Relaxed surfaces of TaReHf4Te4 (Cmmm)

Miller indices refer to the conventional cell with roughly a = 5.1 Å, b = 17.9 Å, c = 5.1 Å. A slab's termination, or an adsorbate's site, needn't be the most stable one. Unless it was free, the lattice is the bulk crystal's, which may come from another functional.

A (010) slab (8 Hf, 2 Re, 2 Ta and 8 Te atoms), relaxed in r2SCAN+rVV10:
20
Lattice="5.0943 0 0 0 5.0968 0 0 0 29.873" pbc="T T F"
Te 0 0 7.489
Te 2.547 2.548 7.549
Hf 2.547 0 8.953
Hf 0 2.548 8.952
Ta 0 0 10.469
Re 2.547 2.548 10.475
Hf 2.547 0 12.011
Hf 0 2.548 12.003
Te 0 0 13.441
Te 2.547 2.548 13.405
Te 0 2.548 16.432
Te 2.547 0 16.468
Hf 0 0 17.87
Hf 2.547 2.548 17.863
Re 2.547 0 19.398
Ta 0 2.548 19.404
Hf 0 0 20.921
Hf 2.547 2.548 20.92
Te 2.547 0 22.324
Te 0 2.548 22.384
